Relaxed structures: Hf4PdZn

In Hf4PdZn, every Pd atom was replaced by Ni, Pt or Au. Each began in the structure of Hf4PdZn, and the atoms and the lattice relaxed within its symmetry.

Hf4PdZn (Cmmm), relaxed in PBEsol (our DFT code):
{"group": "Cmmm", "cell": {"a": 4.468, "b": 11.396, "c": 4.471}, "sites": [["Hf", "4i", 0, 0.3407, 0], ["Hf", "4j", 0, 0.1595, 0.5], ["Pd", "2a", 0, 0, 0], ["Zn", "2c", 0, 0.5, 0.5]]}

Hf4PdZn (Cmmm), relaxed in GAM (VASP):
{"group": "Cmmm", "cell": {"a": 4.538, "b": 11.677, "c": 4.536}, "sites": [["Hf", "4i", 0, 0.3393, 0], ["Hf", "4j", 0, 0.1609, 0.5], ["Pd", "2a", 0, 0, 0], ["Zn", "2c", 0, 0.5, 0.5]]}

Hf4PdZn (Cmmm), relaxed in HISS (our DFT code):
{"group": "Cmmm", "cell": {"a": 4.522, "b": 11.59, "c": 4.514}, "sites": [["Hf", "4i", 0, 0.3396, 0], ["Hf", "4j", 0, 0.1608, 0.5], ["Pd", "2a", 0, 0, 0], ["Zn", "2c", 0, 0.5, 0.5]]}

Hf4PdZn (Cmmm), relaxed in HSE06 (our DFT code):
{"group": "Cmmm", "cell": {"a": 4.528, "b": 11.576, "c": 4.524}, "sites": [["Hf", "4i", 0, 0.3399, 0], ["Hf", "4j", 0, 0.1606, 0.5], ["Pd", "2a", 0, 0, 0], ["Zn", "2c", 0, 0.5, 0.5]]}

Hf4NiZn (Cmmm), relaxed in PBEsol (our DFT code):
{"group": "Cmmm", "cell": {"a": 4.434, "b": 11.078, "c": 4.438}, "sites": [["Hf", "4i", 0, 0.3445, 0], ["Hf", "4j", 0, 0.156, 0.5], ["Ni", "2a", 0, 0, 0], ["Zn", "2c", 0, 0.5, 0.5]]}

Hf4NiZn (Cmmm), relaxed in HISS (our DFT code):
{"group": "Cmmm", "cell": {"a": 4.475, "b": 11.319, "c": 4.475}, "sites": [["Hf", "4i", 0, 0.3431, 0], ["Hf", "4j", 0, 0.1578, 0.5], ["Ni", "2a", 0, 0, 0], ["Zn", "2c", 0, 0.5, 0.5]]}

Hf4NiZn (Cmmm), relaxed in HSE06 (our DFT code):
{"group": "Cmmm", "cell": {"a": 4.483, "b": 11.314, "c": 4.484}, "sites": [["Hf", "4i", 0, 0.3432, 0], ["Hf", "4j", 0, 0.1576, 0.5], ["Ni", "2a", 0, 0, 0], ["Zn", "2c", 0, 0.5, 0.5]]}

Hf4PtZn (Cmmm), relaxed in PBEsol (our DFT code):
{"group": "Cmmm", "cell": {"a": 4.491, "b": 11.27, "c": 4.501}, "sites": [["Hf", "4i", 0, 0.3425, 0], ["Hf", "4j", 0, 0.1591, 0.5], ["Pt", "2a", 0, 0, 0], ["Zn", "2c", 0, 0.5, 0.5]]}

Hf4PtZn (Cmmm), relaxed in HISS (our DFT code):
{"group": "Cmmm", "cell": {"a": 4.543, "b": 11.435, "c": 4.532}, "sites": [["Hf", "4i", 0, 0.3419, 0], ["Hf", "4j", 0, 0.1601, 0.5], ["Pt", "2a", 0, 0, 0], ["Zn", "2c", 0, 0.5, 0.5]]}

Hf4PtZn (Cmmm), relaxed in HSE06 (our DFT code):
{"group": "Cmmm", "cell": {"a": 4.544, "b": 11.47, "c": 4.535}, "sites": [["Hf", "4i", 0, 0.3419, 0], ["Hf", "4j", 0, 0.1601, 0.5], ["Pt", "2a", 0, 0, 0], ["Zn", "2c", 0, 0.5, 0.5]]}

Hf4AuZn (Cmmm), relaxed in PBEsol (our DFT code):
{"group": "Cmmm", "cell": {"a": 4.498, "b": 11.532, "c": 4.51}, "sites": [["Au", "2a", 0, 0, 0], ["Hf", "4i", 0, 0.3393, 0], ["Hf", "4j", 0, 0.161, 0.5], ["Zn", "2c", 0, 0.5, 0.5]]}

Hf4AuZn (Cmmm), relaxed in GAM (VASP):
{"group": "Cmmm", "cell": {"a": 4.578, "b": 11.739, "c": 4.584}, "sites": [["Au", "2a", 0, 0, 0], ["Hf", "4i", 0, 0.338, 0], ["Hf", "4j", 0, 0.1621, 0.5], ["Zn", "2c", 0, 0.5, 0.5]]}

Hf4AuZn (Cmmm), relaxed in HISS (our DFT code):
{"group": "Cmmm", "cell": {"a": 4.575, "b": 11.546, "c": 4.588}, "sites": [["Au", "2a", 0, 0, 0], ["Hf", "4i", 0, 0.3391, 0], ["Hf", "4j", 0, 0.1618, 0.5], ["Zn", "2c", 0, 0.5, 0.5]]}

Hf4AuZn (Cmmm), relaxed in HSE06 (our DFT code):
{"group": "Cmmm", "cell": {"a": 4.572, "b": 11.591, "c": 4.587}, "sites": [["Au", "2a", 0, 0, 0], ["Hf", "4i", 0, 0.339, 0], ["Hf", "4j", 0, 0.1617, 0.5], ["Zn", "2c", 0, 0.5, 0.5]]}

Hf4NiZn (Cmmm), held on the lattice of Hf4PdZn, relaxed in r2SCAN (our DFT code):
{"group": "Cmmm", "cell": {"a": 4.503, "b": 11.498, "c": 4.505}, "sites": [["Hf", "4i", 0, 0.3441, 0], ["Hf", "4j", 0, 0.1567, 0.5], ["Ni", "2a", 0, 0, 0], ["Zn", "2c", 0, 0.5, 0.5]]}

Hf4NiZn (Cmmm), held on the lattice of Hf4PdZn, relaxed in PBEsol (our DFT code):
{"group": "Cmmm", "cell": {"a": 4.468, "b": 11.398, "c": 4.471}, "sites": [["Hf", "4i", 0, 0.344, 0], ["Hf", "4j", 0, 0.1565, 0.5], ["Ni", "2a", 0, 0, 0], ["Zn", "2c", 0, 0.5, 0.5]]}

Hf4NiZn (Cmmm), held on the lattice of Hf4PdZn, relaxed in HISS (our DFT code):
{"group": "Cmmm", "cell": {"a": 4.523, "b": 11.586, "c": 4.515}, "sites": [["Hf", "4i", 0, 0.3422, 0], ["Hf", "4j", 0, 0.1584, 0.5], ["Ni", "2a", 0, 0, 0], ["Zn", "2c", 0, 0.5, 0.5]]}

Hf4NiZn (Cmmm), held on the lattice of Hf4PdZn, relaxed in HSE06 (our DFT code):
{"group": "Cmmm", "cell": {"a": 4.529, "b": 11.576, "c": 4.523}, "sites": [["Hf", "4i", 0, 0.3425, 0], ["Hf", "4j", 0, 0.1582, 0.5], ["Ni", "2a", 0, 0, 0], ["Zn", "2c", 0, 0.5, 0.5]]}
